Relaxed structures from a DFT study of interstitial Si in GaAlAs2 (P-4m2)

They can include metastable forms and reference structures, such as a clean host or a free molecule. Learned potentials proposed many of the starting structures, and made any amorphous part.

A periodic cell (Al12As24Ga12Si, charge +3, net moment 1 μB), relaxed in HSE06:
49
Lattice="-4.0142 -8.0284 -5.6691 4.0142 -8.0284 5.6691 -8.0284 4.0142 5.6691" pbc="T T T"
Al -6.048 -6.136 -2.799
As -1.97 -8.038 -1.458
As -1.99 -12.085 -1.429
As -5.99 -8.105 -1.415
As -1.944 -4.114 -1.435
As -6.048 -4.044 -1.387
Ga -3.996 -8.046 -0.01
Ga -8.136 -4.09 0.105
Ga -4.012 -4.081 0.134
As 0.099 -14.125 1.436
As -3.979 -10.067 1.372
As 0.036 -10.016 1.395
As -7.986 -6.107 1.428
As 0.024 -2.058 1.426
As -3.986 -2.031 1.431
As -3.976 -6.099 1.453
As 0.034 -6.071 1.463
As -8.026 -2.045 1.459
Al -0.022 -12.029 2.828
Al -5.975 -10.062 2.795
Al -2.058 -9.987 2.838
Al -9.991 -6.078 2.808
Al -5.991 -6.061 2.834
Si -9.954 -2.093 2.838
Al -1.981 -2.072 2.842
Al -1.98 -6.062 2.869
Al -5.977 -2.061 2.867
As -5.959 -12.079 4.187
As -5.946 -8.073 4.213
As -5.94 -4.07 4.233
As -1.956 -4.059 4.246
As -5.966 -0.047 4.236
As -1.975 -8.059 4.288
As 2.045 -8.068 4.259
Ga -7.963 -8.04 5.543
Ga -7.944 -3.905 5.576
Ga -7.948 3.843 5.575
Ga 0.045 -8.079 5.674
Ga -3.999 -8.05 5.679
Ga 0.037 -4.061 5.666
Ga -3.944 -4.044 5.669
Ga -3.978 -0.074 5.673
Ga -7.864 -0.067 5.753
As -3.929 -6.056 7.07
As 0.056 -6.07 7.064
As -3.973 -2.061 7.088
Al -1.936 -6.083 8.493
Al -5.892 -5.995 8.47
Al -5.953 -2.055 8.504

A periodic cell (Al12As24Ga12Si, charge +2), relaxed in HSE06:
49
Lattice="-4.0142 -8.0284 -5.6691 4.0142 -8.0284 5.6691 -8.0284 4.0142 5.6691" pbc="T T T"
Al -6.037 -6.083 -2.831
Al -2.025 -10.155 -2.701
Al -2.027 -5.945 -2.714
As -5.868 -4.022 -1.524
As -2.053 -8.051 -1.392
As -6.044 -8.033 -1.38
As -2.012 -3.941 -1.364
As -2.042 -12.142 -1.345
Ga -7.796 -3.994 -0.113
Ga -0.001 -12.035 0.003
Ga -0.004 -8.021 0.002
Ga -4.064 -8.043 0.059
Ga -3.994 -4.009 0.066
Si -10.036 -4.048 1.297
As 0.007 -14.073 1.423
As -0.02 -10.03 1.397
As -8.064 -6.01 1.423
As -4.042 -6.025 1.441
As -0.056 -6.024 1.424
As -8.07 -1.992 1.423
As 0.006 -2.01 1.441
As -4.037 -10.057 1.455
As -4.026 -2.005 1.457
Al -2.007 -9.998 2.815
Al 1.98 -10.047 2.798
Al 1.964 -6.017 2.8
Al -6.041 -9.988 2.855
Al -6.033 -5.981 2.862
Al -2.042 -6.022 2.861
Al -6.035 -2.033 2.855
Al -2.026 -1.994 2.88
As -6.05 -7.998 4.249
As 1.836 -8.033 4.168
As -6.047 -0.023 4.249
As -6.012 -12.027 4.286
As -2.041 -8.032 4.263
As -6.029 -4.004 4.274
As -2.021 -4.014 4.253
Ga 3.78 -8.034 5.558
Ga -4.05 -7.987 5.664
Ga -0.079 -8.034 5.719
Ga -4.014 -4.006 5.685
Ga -0.055 -4.028 5.712
Ga -8.015 -0.019 5.684
Ga -4.054 -0.026 5.67
As -4.012 -6.007 7.115
As -0.022 -6.028 7.123
As -4.029 -2.008 7.114
Al -2.017 -6.05 8.538

A periodic cell (Al12As24Ga12Si, charge +1, net moment 1 μB), relaxed in HSE06:
49
Lattice="-4.0142 -8.0284 -5.6691 4.0142 -8.0284 5.6691 -8.0284 4.0142 5.6691" pbc="T T T"
Al -2.036 -9.923 -2.86
Al -5.96 -6.015 -2.797
As -1.92 -11.994 -1.469
As -5.987 -7.992 -1.357
As -2.018 -7.963 -1.384
As -6 -3.999 -1.424
As -2.006 -3.995 -1.427
Si -4.014 -10.602 -0.871
Ga -8.03 -7.986 0.014
Ga -8 -3.999 0.005
Ga -3.993 -4.013 0.014
Ga 0.053 -12.035 0.086
Ga -3.995 -7.867 0.108
As 0.03 -14.067 1.432
As -4.007 -9.979 1.426
As 0.022 -9.997 1.426
As -8.017 -5.989 1.44
As 0.008 -5.986 1.4
As -7.998 -2 1.428
As 0.029 -1.975 1.351
As -3.997 -5.921 1.525
As -3.97 -2.101 1.504
Al -6.04 -10.029 2.832
Al -1.973 -10.042 2.829
Al 1.976 -6.044 2.827
Al -10 -1.977 2.84
Al -1.901 -1.926 2.84
Al 2.018 -10.018 2.853
Al -1.938 -6.058 2.858
Al -6.032 -6 2.873
Al -6.003 -2.008 2.857
As -5.984 -12.023 4.232
As -6.029 -8.027 4.248
As -2.05 -3.995 4.243
As -1.985 -8.057 4.271
As 1.985 -8.02 4.27
As -6.001 -4.002 4.275
As -6.008 -0.001 4.252
Ga 0.037 -5.23 5.049
Ga -8.008 -12.01 5.619
Ga -8.02 0.016 5.635
Ga -4.011 -8.038 5.668
Ga -8.019 -3.986 5.667
Ga 0.004 -8.189 5.754
Ga -4.046 -4.002 5.765
As -4.013 -6.038 7.1
As -4.025 -1.967 7.107
As 0.013 -6.208 7.226
Al -2.039 -6.021 8.538

A periodic cell (Al12As24Ga12Si), relaxed in HSE06:
49
Lattice="-4.0142 -8.0284 -5.6691 4.0142 -8.0284 5.6691 -8.0284 4.0142 5.6691" pbc="T T T"
Al -2.031 -9.915 -2.852
Al -6.002 -6.013 -2.81
As -1.928 -11.943 -1.466
As -5.981 -7.966 -1.353
As -2.034 -7.951 -1.394
As -5.99 -4.002 -1.419
As -2.019 -3.986 -1.43
Si -4.023 -10.708 -0.843
Ga -8.021 -7.983 0.024
Ga -7.994 -3.987 0
Ga -3.992 -4.016 0.042
Ga 0.032 -12.02 0.077
Ga -3.998 -7.885 0.114
As 0.014 -14.058 1.432
As -4.015 -9.99 1.427
As 0.016 -9.983 1.427
As -8.006 -5.972 1.44
As 0.017 -5.977 1.353
As -8 -1.99 1.436
As 0.032 -1.977 1.356
As -3.945 -5.934 1.541
As -3.95 -2.101 1.533
Al -1.987 -10.051 2.83
Al -6.044 -10.023 2.832
Al 2.019 -10.013 2.85
Al -10.012 -1.969 2.84
Al -6.003 -6.001 2.857
Al -1.862 -6.045 2.91
Al 1.917 -6.021 2.876
Al -5.998 -2.011 2.865
Al -1.875 -1.919 2.886
As -5.985 -12.022 4.232
As -5.999 0.005 4.25
As -1.981 -8.084 4.279
As -6.032 -8.019 4.253
As 1.984 -8.037 4.282
As -5.999 -4.013 4.275
As -2.068 -3.959 4.264
Ga 0.016 -5.486 4.814
Ga -8.008 -12.016 5.622
Ga -8.029 -3.98 5.642
Ga -8.02 0.027 5.611
Ga -4.006 -8.03 5.665
Ga 0.001 -8.182 5.804
Ga -4.046 -3.975 5.775
As -4.005 -6.027 7.104
As -4.057 -1.954 7.142
As 0.004 -6.113 7.181
Al -2.006 -6.022 8.525

A periodic cell (Al12As24Ga12Si, charge +4), relaxed in DD-RSH-CAM:
49
Lattice="-4.0142 -8.0284 -5.6691 4.0142 -8.0284 5.6691 -8.0284 4.0142 5.6691" pbc="T T T"
Al -6.058 -6.151 -2.786
As -1.988 -8.05 -1.463
As -1.944 -4.136 -1.464
As -1.978 -12.081 -1.432
As -5.991 -8.12 -1.416
As -6.035 -4.049 -1.411
Ga -4.007 -8.059 -0.002
Ga -8.163 -4.086 0.117
Ga -4.015 -4.106 0.134
As -3.984 -10.08 1.38
As 0.034 -10.024 1.408
As -7.965 -6.109 1.42
As -3.988 -2.055 1.427
As 0.021 -2.03 1.449
As 0.112 -14.1 1.474
As -3.974 -6.114 1.457
As 0.024 -6.071 1.488
As -8.01 -2.029 1.455
Al -0.018 -12.021 2.832
Al -5.985 -10.046 2.785
Al -2.069 -9.978 2.835
Al -9.97 -6.076 2.8
Al -5.985 -6.061 2.837
Si -9.932 -2.108 2.836
Al -1.994 -2.082 2.848
Al -1.992 -6.062 2.879
Al -5.977 -2.086 2.874
As -5.96 -12.054 4.182
As -5.94 -8.072 4.207
As -1.96 -4.063 4.246
As -5.974 -0.05 4.208
As -1.974 -8.062 4.284
As 2.008 -8.065 4.252
As -5.934 -4.087 4.251
Ga -7.95 -8.029 5.531
Ga -7.976 3.826 5.537
Ga -7.953 -3.875 5.559
Ga 0.022 -8.084 5.694
Ga -3.997 -8.038 5.672
Ga 0.037 -4.056 5.655
Ga -3.937 -4.04 5.682
Ga -3.985 -0.072 5.66
Ga -7.819 -0.05 5.784
As -3.913 -6.057 7.076
As 0.063 -6.056 7.064
As -3.977 -2.047 7.086
Al -1.927 -6.072 8.495
Al -5.88 -5.996 8.455
Al -5.944 -2.046 8.503

A periodic cell (Al12As24Ga12Si, charge +3, net moment 1 μB), relaxed in DD-RSH-CAM:
49
Lattice="-4.0142 -8.0284 -5.6691 4.0142 -8.0284 5.6691 -8.0284 4.0142 5.6691" pbc="T T T"
Al -6.046 -6.136 -2.799
As -1.971 -8.04 -1.465
As -1.99 -12.084 -1.435
As -5.988 -8.106 -1.42
As -1.946 -4.114 -1.441
As -6.048 -4.044 -1.392
Ga -3.994 -8.048 -0.01
Ga -8.133 -4.092 0.107
Ga -4.011 -4.079 0.136
As 0.101 -14.124 1.442
As -3.978 -10.069 1.379
As 0.037 -10.016 1.398
As -7.985 -6.111 1.435
As 0.022 -2.054 1.427
As -3.988 -2.031 1.44
As -3.976 -6.099 1.457
As 0.032 -6.076 1.473
As -8.026 -2.043 1.461
Al -0.023 -12.029 2.828
Al -5.976 -10.061 2.793
Al -2.056 -9.987 2.839
Al -9.993 -6.078 2.807
Al -5.989 -6.061 2.834
Si -9.951 -2.094 2.838
Al -1.98 -2.071 2.842
Al -1.982 -6.063 2.87
Al -5.981 -2.063 2.869
As -5.952 -12.076 4.181
As -5.947 -8.074 4.205
As -5.937 -4.072 4.23
As -1.957 -4.058 4.24
As -5.973 -0.047 4.23
As -1.972 -8.059 4.285
As 2.045 -8.065 4.255
Ga -7.962 -8.041 5.541
Ga -7.945 -3.906 5.576
Ga -7.944 3.849 5.574
Ga 0.047 -8.081 5.676
Ga -3.999 -8.049 5.677
Ga 0.036 -4.06 5.664
Ga -3.943 -4.047 5.671
Ga -3.981 -0.073 5.669
Ga -7.87 -0.069 5.754
As -3.929 -6.058 7.078
As 0.057 -6.068 7.067
As -3.974 -2.058 7.09
Al -1.933 -6.081 8.493
Al -5.893 -5.995 8.472
Al -5.952 -2.053 8.504

A periodic cell (Al12As24Ga12Si, charge +2), relaxed in DD-RSH-CAM:
49
Lattice="-4.0142 -8.0284 -5.6691 4.0142 -8.0284 5.6691 -8.0284 4.0142 5.6691" pbc="T T T"
Al -6.037 -6.085 -2.833
Al -2.026 -10.159 -2.699
Al -2.027 -5.942 -2.712
As -5.864 -4.022 -1.535
As -2.055 -8.052 -1.399
As -6.042 -8.032 -1.384
As -2.01 -3.937 -1.368
As -2.041 -12.147 -1.348
Ga -7.792 -3.994 -0.115
Ga 0 -12.041 0.005
Ga -0.004 -8.019 -0.001
Ga -4.064 -8.046 0.06
Ga -3.995 -4.007 0.065
Si -10.034 -4.048 1.304
As 0.01 -14.079 1.431
As -0.02 -10.03 1.396
As -8.067 -6.007 1.43
As -4.043 -6.024 1.444
As -0.058 -6.025 1.431
As -8.074 -1.993 1.426
As 0.009 -2.006 1.446
As -4.037 -10.06 1.464
As -4.026 -2.006 1.466
Al -2.005 -9.997 2.814
Al 1.979 -10.047 2.796
Al 1.964 -6.017 2.797
Al -6.042 -9.99 2.857
Al -6.034 -5.98 2.86
Al -2.045 -6.023 2.861
Al -6.039 -2.033 2.853
Al -2.023 -1.992 2.88
As -6.052 -7.997 4.242
As 1.832 -8.033 4.16
As -2.022 -4.013 4.245
As -6.048 -0.023 4.242
As -6.009 -12.026 4.287
As -2.04 -8.033 4.26
As -6.026 -4.005 4.268
Ga 3.779 -8.034 5.554
Ga -4.052 -7.987 5.664
Ga -0.078 -8.035 5.721
Ga -4.013 -4.008 5.686
Ga -0.057 -4.026 5.711
Ga -8.014 -0.018 5.685
Ga -4.055 -0.022 5.669
As -4.009 -6.008 7.123
As -0.023 -6.026 7.127
As -4.028 -2.006 7.117
Al -2.014 -6.046 8.542

A periodic cell (Al12As24Ga12Si, charge +1, net moment 1 μB), relaxed in DD-RSH-CAM:
49
Lattice="-4.0142 -8.0284 -5.6691 4.0142 -8.0284 5.6691 -8.0284 4.0142 5.6691" pbc="T T T"
Al -2.034 -9.92 -2.862
Al -5.959 -6.015 -2.795
As -1.922 -11.99 -1.475
As -5.982 -7.992 -1.36
As -2.023 -7.962 -1.388
As -6.003 -3.998 -1.43
As -2.004 -3.995 -1.433
Si -4.013 -10.598 -0.88
Ga -8.03 -7.985 0.011
Ga -7.999 -4.001 0.006
Ga -3.994 -4.013 0.011
Ga 0.048 -12.037 0.086
Ga -3.994 -7.874 0.116
As 0.03 -14.069 1.44
As -4.008 -10.002 1.425
As 0.021 -9.995 1.428
As -8.014 -5.992 1.447
As 0.007 -5.987 1.409
As -7.998 -1.997 1.43
As 0.029 -1.974 1.355
As -3.997 -5.919 1.531
As -3.971 -2.104 1.513
Al -6.039 -10.032 2.829
Al -1.975 -10.043 2.825
Al 1.979 -6.042 2.828
Al -9.998 -1.977 2.84
Al -1.902 -1.923 2.838
Al 2.016 -10.016 2.854
Al -1.94 -6.057 2.86
Al -6.031 -6 2.876
Al -6.006 -2.009 2.858
As -5.982 -12.023 4.229
As -6.035 -8.03 4.241
As -2.045 -3.991 4.237
As -6.011 -0.001 4.246
As -1.983 -8.058 4.266
As 1.98 -8.018 4.266
As -5.995 -4.002 4.272
Ga 0.038 -5.233 5.05
Ga -8.008 -12.008 5.617
Ga -8.021 0.015 5.636
Ga -4.013 -8.036 5.664
Ga -8.019 -3.984 5.665
Ga 0.003 -8.187 5.759
Ga -4.039 -4.003 5.765
As -4.013 -6.04 7.107
As -4.024 -1.964 7.109
As 0.012 -6.2 7.236
Al -2.04 -6.019 8.54

A periodic cell (Al12As24Ga12Si), relaxed in DD-RSH-CAM:
49
Lattice="-4.0142 -8.0284 -5.6691 4.0142 -8.0284 5.6691 -8.0284 4.0142 5.6691" pbc="T T T"
Al -2.03 -9.912 -2.853
Al -6.001 -6.012 -2.808
As -1.934 -11.943 -1.472
As -5.976 -7.965 -1.357
As -2.039 -7.95 -1.397
As -5.992 -4.001 -1.425
As -2.019 -3.986 -1.436
Si -4.023 -10.703 -0.849
Ga -8.02 -7.981 0.02
Ga -7.993 -3.989 0.001
Ga -3.994 -4.015 0.04
Ga 0.026 -12.023 0.078
Ga -3.997 -7.892 0.122
As 0.014 -14.061 1.439
As -4.015 -10.01 1.429
As 0.015 -9.98 1.428
As -8.004 -5.975 1.448
As 0.017 -5.977 1.36
As -8 -1.987 1.437
As 0.031 -1.976 1.36
As -3.945 -5.932 1.546
As -3.952 -2.104 1.542
Al -1.988 -10.053 2.827
Al -6.043 -10.026 2.83
Al 2.017 -10.013 2.849
Al -10.01 -1.969 2.839
Al -6.001 -6.001 2.859
Al -1.865 -6.047 2.91
Al 1.921 -6.022 2.874
Al -6 -2.012 2.866
Al -1.876 -1.915 2.885
As -5.983 -12.021 4.229
As -6.04 -8.022 4.246
As -6.001 0.005 4.244
As -1.977 -8.086 4.273
As 1.978 -8.037 4.278
As -5.992 -4.013 4.273
As -2.061 -3.958 4.257
Ga 0.017 -5.484 4.817
Ga -8.009 -12.014 5.62
Ga -8.028 -3.978 5.639
Ga -8.021 0.026 5.612
Ga -4.008 -8.028 5.66
Ga 0 -8.178 5.81
Ga -4.037 -3.976 5.777
As -4.005 -6.03 7.11
As -4.055 -1.951 7.143
As 0.003 -6.1 7.188
Al -2.008 -6.02 8.527

A periodic cell (Al12As24Ga12Si, charge +2), relaxed in DD-RSH-CAM:
49
Lattice="-4.0142 -8.0284 -5.6691 4.0142 -8.0284 5.6691 -8.0284 4.0142 5.6691" pbc="T T T"
Al -5.967 -6.014 -2.84
As -6.027 -3.993 -1.48
As -1.992 -3.993 -1.459
As -2.024 -12.005 -1.443
As -5.99 -8.037 -1.424
As -2.033 -8.002 -1.432
Si -3.976 -10.031 -1.29
Ga -4.013 -3.961 -0.072
Ga 0.007 -8.02 0.009
Ga -8.019 -3.963 -0.044
Ga -4.016 -7.776 0.127
As -7.932 -5.995 1.339
As -0.001 -14.023 1.384
As -4.021 -10.035 1.373
As 0.024 -10.018 1.409
As -0.017 -6.006 1.403
As -8.034 -1.998 1.417
As -4.074 -1.996 1.377
As 0.031 -1.97 1.386
As -4.011 -5.836 1.522
Al -9.914 -5.984 2.705
Al -2.069 -1.996 2.719
Al -6.059 -10.017 2.817
Al -1.973 -10.02 2.791
Al -1.961 -5.999 2.85
Al 1.972 -6.013 2.806
Al -10.053 -1.968 2.794
Al -6.048 -1.985 2.831
Al -6.037 -5.985 2.876
As -6.009 -12.026 4.204
As -6.018 -8.017 4.215
As -2.041 -8.02 4.202
As 2.003 -8.002 4.217
As -6.033 -3.975 4.237
As -6.029 -0.001 4.243
As -1.982 -3.986 4.261
Ga -8.022 -11.99 5.618
Ga -0.018 -8.056 5.604
Ga -8.01 -7.99 5.661
Ga -4.024 -8.018 5.666
Ga -4.036 -3.986 5.688
Ga -8.031 -0.001 5.654
Ga -4.025 -0.012 5.655
Ga 0.004 -4.249 5.796
As -4.004 -6.009 7.07
As -4.038 -1.983 7.096
As 0 -6.181 7.19
Al -5.997 -5.993 8.484
Al -2.048 -6.028 8.527

A periodic cell (Al12As24Ga12Si, charge +1, atomic moments summing to 0.5 μB), relaxed in r2SCAN:
49
Lattice="-4.0142 -8.0284 -5.6691 4.0142 -8.0284 5.6691 -8.0284 4.0142 5.6691" pbc="T T T"
Al -6.028 -6.073 -2.869
Al -2.102 -10.008 -2.811
Al -2.093 -6.118 -2.836
As -5.838 -4.029 -1.557
As -1.912 -4.051 -1.505
As -2.048 -12.047 -1.442
As -5.995 -8.052 -1.442
As -2.043 -8.056 -1.356
Ga -3.856 -4.017 -0.075
Ga -0.05 -12.039 -0.024
Ga -0.02 -8.045 0.035
Ga -4.041 -8.055 0.056
Ga -6.812 -4.037 0.625
Si -9.464 -4.01 0.877
As -0.042 -14.075 1.354
As -4.034 -10.072 1.443
As -0.01 -10.061 1.401
As -8.073 -6.127 1.441
As -4.015 -6.005 1.39
As -0.022 -6.024 1.406
As -4.008 -2.027 1.387
As -0.041 -2.047 1.373
As -8.06 -1.925 1.435
Al -2.006 -10.009 2.807
Al -5.994 -5.974 2.838
Al -2.02 -6.016 2.821
Al 1.974 -6.012 2.816
Al -5.988 -2.078 2.833
Al -2.016 -2.037 2.827
Al -6.027 -10.013 2.851
As -6.081 -12.052 4.238
As -6.064 -8.004 4.229
As -2.019 -8.024 4.223
As 1.89 -8.044 4.174
As -2.022 -4.028 4.243
As -6.017 -0.042 4.214
As -6.044 -4.026 4.292
Ga 3.852 -8.063 5.588
Ga -4.035 -7.969 5.586
Ga -4.006 -0.082 5.584
Ga -8.004 -0.038 5.646
Ga -0.043 -8.035 5.675
Ga -4.005 -4.014 5.679
Ga -0.02 -4.029 5.667
As -4.003 -6.022 7.086
As -0.019 -6.031 7.087
As -4.021 -2.011 7.104
Al -2.001 -6.06 8.512
Al -6.031 -6.048 8.464
